Relaxed crystal structures

Y3BiTe2 (P-3m1), relaxed in r2SCAN+rVV10:
{"group": "P-3m1", "cell": {"a": 4.387, "c": 10.675}, "sites": [["Bi", "1a", 0, 0, 0], ["Y", "2d", "1/3", "2/3", 0.1678], ["Te", "2d", "2/3", "1/3", 0.3351], ["Y", "1b", 0, 0, 0.5]]}

Y3SbTe2 (P-3m1), relaxed in r2SCAN+rVV10:
{"group": "P-3m1", "cell": {"a": 4.356, "c": 10.648}, "sites": [["Sb", "1a", 0, 0, 0], ["Y", "2d", "1/3", "2/3", 0.1601], ["Te", "2d", "2/3", "1/3", 0.333], ["Y", "1b", 0, 0, 0.5]]}
